Relaxed structures from a DFT study of gaseous W(CO)2; name: dicarbonyltungsten

They can include metastable forms and fragments. An ion may have rearranged or come apart. Learned potentials proposed many of the starting structures.

The neutral form of W(CO)2 (2 C, 2 O and 1 W atoms, triplet), relaxed in ωB97X-D3(BJ):
5
pbc="F F F"
W 1.22 -0.831 -0.59
C -0.092 -0.849 0.795
O -0.908 -0.81 1.616
C 0.212 0.767 -0.854
O -0.432 1.723 -0.968

The cation of W(CO)2 (2 C, 2 O and 1 W atoms, charge +1, quartet), relaxed in ωB97X-D3(BJ):
5
pbc="F F F"
W 0.888 -0.761 -0.91
C -0.155 -1.153 0.738
O -0.757 -1.35 1.675
C 0.211 1.105 -0.795
O -0.188 2.159 -0.708

The anion of W(CO)2 (2 C, 2 O and 1 W atoms, charge -1, doublet), relaxed in ωB97X-D3(BJ):
5
pbc="F F F"
W 1.225 -0.848 -0.609
C -0.079 -0.832 0.776
O -0.903 -0.777 1.616
C 0.207 0.743 -0.841
O -0.451 1.715 -0.943
